Relaxed structures from a DFT study of SiHI2 adsorbed on Si-terminated C54-TiSi2(111)

They can include metastable forms and reference structures, such as a clean host or a free molecule. Learned potentials proposed many of the starting structures, and made any amorphous part.

A slab (HI2Si49Ti24), relaxed in rev-vdW-DF2 with the first 30 atoms held:
76
Lattice="11.8869 0 0 -3.2621 11.4608 0 0 0 22.5" pbc="T T F"
Si 0.07 2.651 6
Si 6.014 2.651 6
Si 2.945 6.471 6
Si 8.889 6.471 6
Si -0.123 10.292 6
Si 5.82 10.292 6
Si 3.042 1.896 6.934
Si 8.986 1.896 6.934
Si -0.026 5.716 6.934
Si 5.917 5.716 6.934
Si 2.849 9.536 6.934
Si 8.792 9.536 6.934
Ti 5.072 0.384 7.256
Ti 11.016 0.384 7.256
Ti 2.004 4.204 7.256
Ti 7.947 4.204 7.256
Ti -1.065 8.024 7.256
Ti 4.879 8.024 7.256
Ti -0.968 3.448 8.19
Ti 4.975 3.448 8.19
Ti 1.907 7.269 8.19
Ti 7.85 7.269 8.19
Ti -1.162 11.089 8.19
Ti 4.782 11.089 8.19
Si 1.062 1.936 8.512
Si 7.005 1.936 8.512
Si 3.937 5.757 8.512
Si 9.88 5.757 8.512
Si 0.868 9.577 8.512
Si 6.812 9.577 8.512
Si -2.154 8.865 9.435
Si 3.994 1.21 9.457
Si 9.937 1.21 9.458
Si 0.932 5.03 9.458
Si 6.866 5.023 9.457
Si 3.808 8.851 9.457
Si 2.926 3.456 9.739
Si 8.859 3.45 9.729
Si -0.152 7.27 9.729
Si 5.803 7.274 9.732
Si 2.725 11.09 9.733
Si 8.671 11.105 9.728
Si -0.044 2.692 10.541
Si 5.882 2.694 10.543
Si 2.84 6.521 10.532
Si 8.77 6.544 10.544
Si 5.697 10.345 10.539
Si -0.258 10.342 10.555
Ti 1.991 1.186 11.119
Ti 7.935 1.183 11.127
Ti -1.081 4.99 11.099
Ti 4.874 5.008 11.148
Ti 1.802 8.82 11.122
Ti 7.739 8.839 11.124
Ti 4.916 0.432 11.899
Ti 10.885 0.44 11.903
Ti 1.867 4.269 11.903
Ti 7.803 4.253 11.903
Ti -1.208 8.071 11.924
Ti 4.751 8.086 11.895
Si 9.764 2.74 12.244
Si -2.271 10.403 12.238
Si 3.813 2.742 12.268
Si 0.715 6.55 12.265
Si 6.734 6.58 12.253
Si 3.618 10.385 12.262
Si 0.2 2.631 12.906
Si 6.146 2.593 12.905
Si 9.079 6.329 12.903
Si 3.042 6.465 12.896
Si 5.957 10.247 12.897
Si 0.096 10.14 12.96
Si -1.079 7.827 14.468
H -2.119 8.531 15.291
I 0.932 9.084 15.635
I -1.047 5.582 15.675

A slab (HI2Si49Ti24), relaxed in rev-vdW-DF2 with the first 30 atoms held:
76
Lattice="11.8869 0 0 -3.2621 11.4608 0 0 0 22.5" pbc="T T F"
Si 0.07 2.651 6
Si 6.014 2.651 6
Si 2.945 6.471 6
Si 8.889 6.471 6
Si -0.123 10.292 6
Si 5.82 10.292 6
Si 3.042 1.896 6.934
Si 8.986 1.896 6.934
Si -0.026 5.716 6.934
Si 5.917 5.716 6.934
Si 2.849 9.536 6.934
Si 8.792 9.536 6.934
Ti 5.072 0.384 7.256
Ti 11.016 0.384 7.256
Ti 2.004 4.204 7.256
Ti 7.947 4.204 7.256
Ti -1.065 8.024 7.256
Ti 4.879 8.024 7.256
Ti -0.968 3.448 8.19
Ti 4.975 3.448 8.19
Ti 1.907 7.269 8.19
Ti 7.85 7.269 8.19
Ti -1.162 11.089 8.19
Ti 4.782 11.089 8.19
Si 1.062 1.936 8.512
Si 7.005 1.936 8.512
Si 3.937 5.757 8.512
Si 9.88 5.757 8.512
Si 0.868 9.577 8.512
Si 6.812 9.577 8.512
Si 3.982 1.224 9.435
Si 9.945 1.211 9.457
Si 0.925 5.031 9.458
Si 6.869 5.03 9.457
Si -2.146 8.843 9.457
Si 3.807 8.851 9.458
Si 8.863 3.45 9.733
Si 2.92 3.465 9.728
Si -0.153 7.271 9.728
Si 5.801 7.277 9.739
Si 2.723 11.09 9.729
Si 8.678 11.094 9.732
Si -0.053 2.705 10.539
Si 2.831 6.513 10.542
Si 8.758 6.515 10.543
Si 5.715 10.341 10.532
Si -0.242 10.365 10.547
Si 5.88 2.701 10.553
Ti 1.988 1.198 11.123
Ti 7.939 1.179 11.122
Ti -1.078 5.003 11.127
Ti 4.867 5.006 11.121
Ti 1.794 8.812 11.1
Ti 7.75 8.828 11.149
Ti 4.927 0.43 11.925
Ti 10.889 0.445 11.895
Ti 1.872 4.262 11.903
Ti 7.793 4.253 11.9
Ti -1.208 8.073 11.902
Ti 4.742 8.089 11.903
Si 3.86 2.762 12.235
Si 0.752 6.561 12.242
Si 9.755 2.743 12.263
Si 6.688 6.563 12.268
Si -2.272 10.4 12.252
Si 3.59 10.371 12.265
Si 0.208 2.606 12.898
Si 3.076 6.449 12.906
Si 9.022 6.414 12.904
Si 0.073 10.145 12.91
Si 5.916 10.287 12.896
Si 6.227 2.506 12.952
Si 5.067 0.199 14.471
H 4.024 0.91 15.284
I 7.091 1.395 15.647
I 1.772 9.401 15.667

A slab (HI2Si49Ti24), relaxed in rev-vdW-DF2 with the first 30 atoms held:
76
Lattice="11.8869 0 0 -3.2621 11.4608 0 0 0 22.5" pbc="T T F"
Si 0.07 2.651 6
Si 6.014 2.651 6
Si 2.945 6.471 6
Si 8.889 6.471 6
Si -0.123 10.292 6
Si 5.82 10.292 6
Si 3.042 1.896 6.934
Si 8.986 1.896 6.934
Si -0.026 5.716 6.934
Si 5.917 5.716 6.934
Si 2.849 9.536 6.934
Si 8.792 9.536 6.934
Ti 5.072 0.384 7.256
Ti 11.016 0.384 7.256
Ti 2.004 4.204 7.256
Ti 7.947 4.204 7.256
Ti -1.065 8.024 7.256
Ti 4.879 8.024 7.256
Ti -0.968 3.448 8.19
Ti 4.975 3.448 8.19
Ti 1.907 7.269 8.19
Ti 7.85 7.269 8.19
Ti -1.162 11.089 8.19
Ti 4.782 11.089 8.19
Si 1.062 1.936 8.512
Si 7.005 1.936 8.512
Si 3.937 5.757 8.512
Si 9.88 5.757 8.512
Si 0.868 9.577 8.512
Si 6.812 9.577 8.512
Si 6.854 5.05 9.448
Si 3.991 1.209 9.454
Si 9.941 1.209 9.463
Si 0.926 5.036 9.458
Si -2.138 8.85 9.456
Si 3.797 8.855 9.453
Si 2.927 3.464 9.733
Si 8.828 3.466 9.75
Si -0.144 7.275 9.73
Si 5.789 7.287 9.736
Si 2.718 11.09 9.721
Si 8.672 11.092 9.728
Si -0.008 2.72 10.504
Si 5.9 2.731 10.518
Si 2.826 6.522 10.541
Si 8.758 6.511 10.526
Si -0.245 10.341 10.539
Si 5.699 10.338 10.54
Ti 1.986 1.183 11.132
Ti 7.923 1.176 11.105
Ti 4.868 5.014 11.143
Ti 1.796 8.826 11.12
Ti 7.742 8.829 11.129
Ti -1.072 5 11.151
Ti 4.913 0.441 11.882
Ti 10.886 0.435 11.893
Ti 1.863 4.29 11.883
Ti -1.186 8.109 11.878
Ti 4.714 8.101 11.896
Ti 7.771 4.292 11.995
Si 3.609 10.401 12.248
Si 9.73 2.683 12.338
Si 3.789 2.755 12.263
Si 0.727 6.573 12.276
Si 6.663 6.604 12.279
Si -2.323 10.384 12.25
Si 6.103 2.533 12.86
Si 0.209 2.617 12.856
Si 3.064 6.449 12.904
Si 9.002 6.538 12.872
Si 0.005 10.255 12.907
Si 5.935 10.285 12.902
H 7.723 4.394 14.042
Si 8.891 3.427 14.395
I 10.349 4.835 15.828
I 7.77 1.752 15.859

A slab (HI2Si49Ti24), relaxed in rev-vdW-DF2 with the first 30 atoms held:
76
Lattice="11.8869 0 0 -3.2621 11.4608 0 0 0 22.5" pbc="T T F"
Si 0.07 2.651 6
Si 6.014 2.651 6
Si 2.945 6.471 6
Si 8.889 6.471 6
Si -0.123 10.292 6
Si 5.82 10.292 6
Si 3.042 1.896 6.934
Si 8.986 1.896 6.934
Si -0.026 5.716 6.934
Si 5.917 5.716 6.934
Si 2.849 9.536 6.934
Si 8.792 9.536 6.934
Ti 5.072 0.384 7.256
Ti 11.016 0.384 7.256
Ti 2.004 4.204 7.256
Ti 7.947 4.204 7.256
Ti -1.065 8.024 7.256
Ti 4.879 8.024 7.256
Ti -0.968 3.448 8.19
Ti 4.975 3.448 8.19
Ti 1.907 7.269 8.19
Ti 7.85 7.269 8.19
Ti -1.162 11.089 8.19
Ti 4.782 11.089 8.19
Si 1.062 1.936 8.512
Si 7.005 1.936 8.512
Si 3.937 5.757 8.512
Si 9.88 5.757 8.512
Si 0.868 9.577 8.512
Si 6.812 9.577 8.512
Si 9.929 1.224 9.438
Si 4.001 1.213 9.456
Si 0.925 5.031 9.457
Si 6.87 5.031 9.46
Si 3.795 8.845 9.457
Si -2.138 8.851 9.458
Si 2.919 3.453 9.733
Si 8.866 3.462 9.732
Si -0.145 7.277 9.739
Si 5.789 7.271 9.731
Si 2.734 11.095 9.736
Si 8.666 11.091 9.727
Si 5.894 2.703 10.543
Si 2.815 6.516 10.543
Si 8.772 6.515 10.542
Si -0.23 10.346 10.531
Si 5.705 10.348 10.526
Si -0.064 2.707 10.555
Ti 1.995 1.185 11.119
Ti 7.94 1.186 11.139
Ti -1.08 5.009 11.119
Ti 4.866 5.005 11.126
Ti 1.799 8.826 11.143
Ti 7.736 8.808 11.102
Ti 10.879 0.436 11.924
Ti 4.927 0.455 11.891
Ti 1.847 4.259 11.898
Ti 7.817 4.26 11.903
Ti -1.206 8.092 11.905
Ti 4.734 8.085 11.905
Si 3.812 2.753 12.266
Si 9.814 2.762 12.252
Si 0.741 6.565 12.269
Si 6.691 6.563 12.251
Si -2.349 10.376 12.252
Si 3.616 10.4 12.264
Si 6.154 2.6 12.904
Si 3.076 6.422 12.903
Si 9.02 6.443 12.906
Si 5.929 10.239 12.872
Si -0.022 10.279 12.896
Si 0.285 2.51 12.962
Si 7.853 11.424 14.439
H 8.123 10.11 15.118
I 1.147 1.371 15.598
I 9.15 0.816 15.834

A slab (HI2Si49Ti24), relaxed in rev-vdW-DF2 with the first 30 atoms held:
76
Lattice="11.8869 0 0 -3.2621 11.4608 0 0 0 22.5" pbc="T T F"
Si 0.07 2.651 6
Si 6.014 2.651 6
Si 2.945 6.471 6
Si 8.889 6.471 6
Si -0.123 10.292 6
Si 5.82 10.292 6
Si 3.042 1.896 6.934
Si 8.986 1.896 6.934
Si -0.026 5.716 6.934
Si 5.917 5.716 6.934
Si 2.849 9.536 6.934
Si 8.792 9.536 6.934
Ti 5.072 0.384 7.256
Ti 11.016 0.384 7.256
Ti 2.004 4.204 7.256
Ti 7.947 4.204 7.256
Ti -1.065 8.024 7.256
Ti 4.879 8.024 7.256
Ti -0.968 3.448 8.19
Ti 4.975 3.448 8.19
Ti 1.907 7.269 8.19
Ti 7.85 7.269 8.19
Ti -1.162 11.089 8.19
Ti 4.782 11.089 8.19
Si 1.062 1.936 8.512
Si 7.005 1.936 8.512
Si 3.937 5.757 8.512
Si 9.88 5.757 8.512
Si 0.868 9.577 8.512
Si 6.812 9.577 8.512
Si 0.917 5.044 9.438
Si 3.999 1.209 9.458
Si 9.932 1.204 9.457
Si 6.876 5.033 9.456
Si -2.142 8.851 9.46
Si 3.799 8.851 9.457
Si 2.916 3.45 9.728
Si 8.871 3.454 9.736
Si -0.146 7.282 9.732
Si 5.793 7.272 9.733
Si 2.73 11.097 9.739
Si 8.664 11.091 9.731
Si -0.045 2.708 10.527
Si 5.907 2.705 10.531
Si 8.768 6.523 10.543
Si -0.24 10.335 10.542
Si 5.689 10.336 10.543
Si 2.81 6.527 10.555
Ti 1.987 1.167 11.103
Ti 7.937 1.186 11.143
Ti -1.072 5.007 11.139
Ti 4.87 5.005 11.12
Ti 1.795 8.829 11.118
Ti 7.741 8.825 11.126
Ti 10.87 0.442 11.905
Ti 4.931 0.451 11.905
Ti 1.867 4.256 11.922
Ti 7.802 4.274 11.891
Ti -1.194 8.08 11.903
Ti 4.721 8.078 11.898
Si 3.786 2.736 12.255
Si 9.754 2.759 12.263
Si 0.804 6.582 12.253
Si 6.687 6.573 12.265
Si -2.321 10.383 12.251
Si 3.616 10.385 12.269
Si 0.182 2.594 12.873
Si 6.114 2.639 12.896
Si 9.029 6.42 12.904
Si 5.95 10.24 12.903
Si 0.009 10.262 12.905
Si 3.163 6.325 12.965
Si 2.095 3.794 14.44
H 2.374 2.486 15.123
I 4.013 5.207 15.599
I 0.124 4.64 15.829
